Relaxed structures: In0.75Ga0.25As/In0.25Al0.75As0.625Sb0.375 on InP(001)

Each layer is strained to the substrate's lattice, and an alloy is one quasirandom cell.

A superlattice of the two layers (Al17As39Ga5In26Sb9), relaxed in r2SCAN:
96
Lattice="8.3226 0 0 0 8.3226 0 0 0 36.2397" pbc="T T T"
Ga 4.081 4.181 0.708
In 4.112 8.297 0.719
In 0.06 4.184 0.796
In 0.039 8.298 0.777
As 6.105 4.178 2.126
As 6.211 8.309 2.244
As 2.208 4.191 2.285
As 2.105 8.293 2.357
In 2.148 2.096 3.837
In 6.165 2.112 3.751
In 6.168 6.213 3.786
In 2.153 6.226 3.924
As 8.294 2.096 5.249
As 8.277 6.232 5.316
As 4.184 2.083 5.472
As 4.215 6.241 5.539
In 8.284 0.03 6.841
In 8.287 4.136 6.844
Ga 4.19 0.028 6.863
Ga 4.189 4.135 6.859
As 2.175 4.157 8.237
As 2.183 0.003 8.259
As 6.14 4.064 8.343
As 6.128 0.102 8.365
In 2.137 2.095 9.821
Ga 6.171 2.099 9.815
In 2.154 6.226 9.815
In 6.179 6.231 9.81
As 8.212 2.077 11.179
As 0 6.253 11.271
As 4.262 2.173 11.374
As 4.175 6.144 11.467
In 8.286 0.03 12.805
In 8.282 4.139 12.781
In 4.195 0.022 12.876
Ga 4.207 4.136 12.875
As 2.148 4.129 14.223
As 2.059 0.021 14.347
As 6.263 0.002 14.447
As 6.183 4.155 14.357
In 2.076 6.201 15.821
In 2.081 2.115 15.877
In 6.256 2.096 15.988
In 6.257 6.224 15.977
As 0.061 2.067 17.541
As 4.118 2.152 17.488
As 4.103 6.165 17.451
As 0.071 6.252 17.513
Al 0.063 4.169 18.828
Al 4.088 4.168 18.854
Al 0.139 8.311 18.916
In 4.032 8.307 18.971
Sb 6.249 4.182 20.307
Sb 6.344 8.305 20.437
Sb 2.057 4.175 20.526
As 1.964 8.311 20.586
Al 2.04 1.991 22.02
In 6.273 2.13 22.124
Al 2.038 6.334 22.066
In 6.275 6.195 22.176
As 4.025 2.146 23.463
As 4.024 6.184 23.524
As 0.133 2.059 23.575
As 0.136 6.271 23.642
Al 0.142 4.136 24.904
Al 4.011 4.137 24.898
Al 0.042 0.035 25.002
In 4.139 0.031 25.007
Sb 6.252 4.129 26.347
As 6.354 0.061 26.438
As 2.066 4.112 26.402
As 1.982 0.042 26.488
Al 2.044 6.222 27.686
Al 6.302 6.35 27.792
Al 2.059 2.09 27.863
Al 6.287 2.003 27.96
As 4.128 2.102 29.212
Sb 4.13 6.198 29.235
As 0.062 2.035 29.347
Sb 0.062 6.271 29.386
Al 4.112 4.031 30.708
Al 0.046 4.032 30.768
Al 0.168 0.112 30.922
In 4.009 0.084 30.888
Sb 6.222 4.103 32.226
Sb 6.317 0.048 32.369
Sb 2.094 4.123 32.403
As 2.004 0.043 32.58
Al 2.072 6.293 33.945
Al 2.076 2.038 34.026
In 6.229 6.19 34.014
In 6.228 2.13 34.13
As 0.112 6.231 35.416
As 4.031 6.151 35.449
As 0.123 2.088 35.494
As 4.023 2.167 35.528
